Relaxed structures: Fm-3m Cu(110) on I-42d CdSnAs2(110)

6 cells of Cu(110) on 1 of CdSnAs2(110), with [1-14] along [1-11]; the film is strained by −1.0% and −3.0% in the plane and +1.9% along its normal. The learned potential PET-MAD placed the film on the substrate, for up to three pairs of terminations. DFT then relaxed up to 6 Å on each side of the interface, with the rest of the substrate held and the rest of the film rigid, and the same atoms of each slab alone.

The interface (22 As, 11 Cd, 60 Cu and 11 Sn atoms), relaxed in r2SCAN+rVV10:
104
Lattice="7.3937 0 0 -2.3263 7.0182 0 0 0 48" pbc="T T F"
As 2.459 6.305 6.5
As -0.15 2.714 6.77
Sn 6.97 0.182 7.36
Cd 2.219 3.846 7.356
Cd 1.462 6.981 8.889
Sn 6.2 3.55 9.019
As 3.746 2.615 9.091
As -1.072 6.177 9.051
Cd 7.38 0.013 11.237
As 0.027 2.658 11.189
Sn 2.511 3.5 11.218
As 2.559 6.132 11.191
As 3.737 2.616 13.349
Sn 3.697 0 13.368
Cd -1.163 3.509 13.368
As -1.1 6.157 13.388
Sn 0 0 15.533
Cd 2.534 3.509 15.533
As 2.597 6.157 15.513
As 0.04 2.616 15.552
Cd 3.697 0 17.697
As 3.76 2.648 17.716
Sn -1.163 3.509 17.697
As -1.123 6.125 17.677
As 0.063 2.648 19.841
Cd 0 0 19.861
Sn 2.534 3.509 19.861
As 2.574 6.125 19.88
Sn 3.697 0 22.025
As 3.737 2.616 22.005
Cd -1.163 3.509 22.025
As -1.1 6.157 22.044
Cd 2.448 3.527 24.104
Sn 7.381 0.002 24.16
As -0.008 2.606 24.217
As 2.59 6.152 24.164
As -1.088 6.063 26.234
As 3.637 2.652 26.273
Cd 3.744 0.018 26.357
Sn 6.122 3.433 26.362
Cd -1.876 6.962 28.517
Sn 3.045 3.522 28.662
As -0.493 2.531 28.763
As 2.06 6.076 28.788
Cu 0.796 4.221 30.042
Cu 5.689 0.731 30.076
Cu 1.619 1.886 30.128
Cu 5.051 3.109 30.199
Cu 4.187 5.412 30.181
Cu 0.126 6.59 30.192
Cu 0.396 0.146 31.4
Cu 3.681 1.34 31.437
Cu 2.921 3.636 31.447
Cu 2.121 5.995 31.441
Cu -0.393 2.493 31.499
Cu -1.162 4.859 31.454
Cu 5.73 0.736 32.689
Cu 1.641 1.895 32.724
Cu 0.878 4.252 32.704
Cu 4.175 5.413 32.725
Cu 4.955 3.085 32.75
Cu 0.097 6.595 32.752
Cu 0.366 0.151 33.996
Cu 3.693 1.321 33.998
Cu -0.393 2.492 34.018
Cu 2.902 3.659 34.006
Cu -1.16 4.833 34.002
Cu 2.142 6.004 34
Cu 5.726 0.738 35.281
Cu 1.651 1.904 35.282
Cu 4.951 3.077 35.285
Cu 0.872 4.249 35.288
Cu 4.186 5.415 35.282
Cu 0.093 6.588 35.295
Cu 0.38 0.153 36.581
Cu 3.689 1.322 36.581
Cu -0.396 2.492 36.581
Cu 2.913 3.662 36.581
Cu -1.171 4.832 36.581
Cu 2.138 6.001 36.581
Cu 5.731 0.738 37.841
Cu 1.646 1.907 37.841
Cu 4.955 3.077 37.841
Cu 0.871 4.247 37.841
Cu 4.18 5.416 37.841
Cu 0.095 6.586 37.841
Cu 0.379 0.157 39.102
Cu 3.688 1.327 39.102
Cu -0.397 2.496 39.102
Cu 2.912 3.666 39.102
Cu -1.172 4.836 39.102
Cu 2.137 6.006 39.102
Cu 5.729 0.74 40.406
Cu 1.644 1.909 40.406
Cu 4.953 3.079 40.406
Cu 0.869 4.249 40.406
Cu 4.178 5.419 40.406
Cu 0.093 6.588 40.406
Cu 0.377 0.155 41.583
Cu 3.686 1.325 41.583
Cu -0.398 2.494 41.583
Cu 2.911 3.664 41.583
Cu -1.174 4.834 41.583
Cu 2.135 6.003 41.583

The slab of I-42d CdSnAs2(110) alone (22 As, 11 Cd and 11 Sn atoms), relaxed in r2SCAN+rVV10:
44
Lattice="7.3937 0 0 -2.3263 7.0182 0 0 0 35.84" pbc="T T F"
As 2.459 6.305 6.721
As -0.15 2.714 6.99
Sn 6.97 0.182 7.581
Cd 2.219 3.846 7.577
Cd 1.462 6.981 9.11
Sn 6.2 3.55 9.239
As 3.746 2.615 9.312
As -1.072 6.177 9.271
As 0.027 2.658 11.409
Sn 2.511 3.5 11.439
As 2.559 6.132 11.411
Cd 7.38 0.013 11.458
Sn 3.697 0 13.589
As 3.737 2.616 13.57
Cd -1.163 3.509 13.589
As -1.1 6.157 13.608
As 2.597 6.157 15.734
Sn 0 0 15.753
As 0.04 2.616 15.773
Cd 2.534 3.509 15.753
Cd 3.697 0 17.917
As 3.76 2.648 17.937
Sn -1.163 3.509 17.917
As -1.123 6.125 17.898
Cd 0 0 20.081
As 0.063 2.648 20.062
Sn 2.534 3.509 20.081
As 2.574 6.125 20.101
Sn 3.697 0 22.245
As 3.737 2.616 22.226
Cd -1.163 3.509 22.245
As -1.1 6.157 22.265
Sn 0.005 0.017 24.387
As 0.008 2.639 24.434
Cd 2.507 3.516 24.381
As 2.589 6.176 24.411
As -1.106 6.144 26.514
As 3.734 2.569 26.571
Sn 6.18 3.524 26.579
Cd 1.447 6.907 26.732
Cd 6.969 0.201 28.248
Sn 2.23 3.863 28.231
As -0.086 2.804 28.818
As 2.4 6.207 29.136

The strained slab of Fm-3m Cu(110) alone (60 Cu atoms), relaxed in r2SCAN+rVV10:
60
Lattice="7.3937 0 0 -2.3263 7.0182 0 0 0 25.6" pbc="T T F"
Cu 5.721 0.735 7.084
Cu 1.633 1.903 7.084
Cu 4.946 3.074 7.084
Cu 0.858 4.242 7.084
Cu 4.17 5.413 7.084
Cu 0.083 6.582 7.084
Cu 0.368 0.149 8.269
Cu 3.677 1.319 8.265
Cu -0.407 2.489 8.269
Cu 2.902 3.658 8.264
Cu -1.183 4.828 8.269
Cu 2.127 5.998 8.265
Cu 5.719 0.733 9.575
Cu 1.636 1.904 9.575
Cu 4.943 3.073 9.575
Cu 0.861 4.244 9.575
Cu 4.168 5.412 9.574
Cu 0.085 6.583 9.575
Cu 0.368 0.149 10.845
Cu 3.678 1.319 10.846
Cu -0.407 2.488 10.846
Cu 2.902 3.658 10.846
Cu -1.182 4.828 10.845
Cu 2.127 5.997 10.846
Cu 5.721 0.734 12.145
Cu 1.635 1.903 12.145
Cu 4.945 3.073 12.145
Cu 0.86 4.243 12.145
Cu 4.17 5.412 12.145
Cu 0.085 6.582 12.145
Cu 0.369 0.149 13.436
Cu 3.678 1.318 13.436
Cu -0.407 2.488 13.436
Cu 2.903 3.658 13.436
Cu -1.182 4.827 13.436
Cu 2.127 5.997 13.436
Cu 5.72 0.733 14.696
Cu 1.636 1.903 14.696
Cu 4.945 3.073 14.696
Cu 0.86 4.243 14.696
Cu 4.169 5.412 14.696
Cu 0.085 6.582 14.696
Cu 0.368 0.153 15.957
Cu 3.677 1.323 15.957
Cu -0.407 2.492 15.957
Cu 2.902 3.662 15.957
Cu -1.183 4.832 15.957
Cu 2.126 6.002 15.957
Cu 5.718 0.736 17.261
Cu 1.634 1.905 17.261
Cu 4.943 3.075 17.261
Cu 0.858 4.245 17.261
Cu 4.167 5.414 17.261
Cu 0.083 6.584 17.261
Cu 0.366 0.151 18.438
Cu 3.676 1.32 18.438
Cu -0.409 2.49 18.438
Cu 2.9 3.66 18.438
Cu -1.184 4.83 18.438
Cu 2.125 5.999 18.438
